Relaxed crystal structures

Mo3Al4Ge2 (C2), relaxed in r2SCAN:
{"group": "C2", "cell": {"a": 4.83, "b": 8.362, "c": 6.693, "beta": 89.88}, "sites": [["Mo", "2a", 0, 0, 0], ["Mo", "4c", 0.2328, 0.2329, 0.3406], ["Al", "2a", 0, 0.3339, 0], ["Al", "2a", 0, 0.6689, 0], ["Al", "4c", 0.239, 0.9027, 0.3319], ["Ge", "4c", 0.2358, 0.5664, 0.3287]]}

MoAl (P4/nmm), relaxed in r2SCAN:
{"group": "P4/nmm", "origin": 2, "cell": {"a": 3.215, "c": 5.894}, "sites": [["Mo", "2c", 0.25, 0.25, 0.1161], ["Al", "2c", 0.25, 0.25, 0.6267]]}

Mo5AlGe2 (I4/mcm), relaxed in r2SCAN:
{"group": "I4/mcm", "cell": {"a": 9.845, "c": 4.971}, "sites": [["Mo", "4b", 0, 0.5, 0.25], ["Mo", "16k", 0.0767, 0.2302, 0], ["Al", "4a", 0, 0, 0.25], ["Ge", "8h", 0.1685, 0.6685, 0]]}

Mo5Ge3 (I4/mcm), relaxed in PBEsol:
{"group": "I4/mcm", "cell": {"a": 9.797, "c": 4.93}, "sites": [["Mo", "4b", 0, 0.5, 0.25], ["Mo", "16k", 0.0771, 0.2298, 0], ["Ge", "4a", 0, 0, 0.25], ["Ge", "8h", 0.1681, 0.6681, 0]]}

Mo6AlGe (P-4m2), relaxed in r2SCAN:
{"group": "P-4m2", "cell": {"a": 4.942, "c": 9.875}, "sites": [["Mo", "1a", 0, 0, 0], ["Mo", "4k", 0.2502, 0.5, 0.1248], ["Mo", "2e", 0, 0, 0.2506], ["Mo", "4k", 0.2508, 0.5, 0.6251], ["Mo", "1d", 0, 0, 0.5], ["Ge", "2g", 0, 0.5, 0.8743], ["Al", "2g", 0, 0.5, 0.3752]]}
